Relaxed crystal structures

Ag2Zn2TeO6 (C2/m), relaxed in r2SCANh:
{"group": "C2/m", "cell": {"a": 5.32, "b": 9.159, "c": 6.272, "beta": 96.17}, "sites": [["Ag", "4g", 0, 0.1638, 0], ["Zn", "4h", 0, 0.3375, 0.5], ["Te", "2c", 0, 0, 0.5], ["O", "4i", 0.3234, 0, 0.6607], ["O", "8j", 0.1272, 0.1564, 0.3305]]}

AgReO4 (I41/a), relaxed in r2SCANh:
{"group": "I4_1/a", "origin": 2, "cell": {"a": 5.377, "c": 11.578}, "sites": [["Re", "4a", 0, 0.25, 0.125], ["Ag", "4b", 0, 0.25, 0.625], ["O", "16f", 0.1357, 0.0221, 0.2094]]}

LaAgO2 (R-3m), relaxed in r2SCANh:
{"group": "R-3m", "cell": {"a": 3.813, "c": 18.472}, "sites": [["Ag", "3a", 0, 0, 0], ["La", "3b", 0, 0, 0.5], ["O", "6c", 0, 0, 0.1103]]}

AgTaO3 (R-3c), relaxed in r2SCANh:
{"group": "R-3c", "cell": {"a": 5.512, "c": 13.73}, "sites": [["Ag", "6a", 0, 0, 0.25], ["Ta", "6b", 0, 0, 0], ["O", "18e", 0.4431, 0, 0.25]]}

KAgO (I4/mmm), relaxed in r2SCANh:
{"group": "I4/mmm", "cell": {"a": 9.844, "c": 5.431}, "sites": [["Ag", "8h", 0.1486, 0.1486, 0], ["O", "8i", 0.2944, 0, 0], ["K", "8j", 0.1773, 0.5, 0]]}

LaAgO2 (P63/mmc), relaxed in r2SCANh:
{"group": "P6_3/mmc", "cell": {"a": 3.813, "c": 12.316}, "sites": [["Ag", "2c", "1/3", "2/3", 0.25], ["La", "2a", 0, 0, 0], ["O", "4f", "1/3", "2/3", 0.0845]]}

YAgO2 (R-3m), relaxed in r2SCANh:
{"group": "R-3m", "cell": {"a": 3.499, "c": 18.601}, "sites": [["Ag", "3a", 0, 0, 0], ["Y", "3b", 0, 0, 0.5], ["O", "6c", 0, 0, 0.1106]]}

AcAgO2 (R-3m), relaxed in r2SCANh:
{"group": "R-3m", "cell": {"a": 3.983, "c": 18.479}, "sites": [["Ag", "3a", 0, 0, 0], ["Ac", "3b", 0, 0, 0.5], ["O", "6c", 0, 0, 0.11]]}

LaAgO2 (Pnma), relaxed in r2SCANh:
{"group": "Pnma", "cell": {"a": 12.094, "b": 3.773, "c": 6.036}, "sites": [["La", "4c", 0.1398, 0.25, -0.013], ["Ag", "4c", 0.9069, 0.25, 0.5107], ["O", "4c", 0.7969, 0.25, 0.2417], ["O", "4c", 0.9533, 0.25, 0.8395]]}

LaAgO2 (Pnnm), relaxed in r2SCANh:
{"group": "Pnnm", "cell": {"a": 6.28, "b": 5.615, "c": 3.731}, "sites": [["La", "2a", 0, 0, 0], ["Ag", "2d", 0.5, 0, 0], ["O", "4g", 0.3138, 0.306, 0]]}
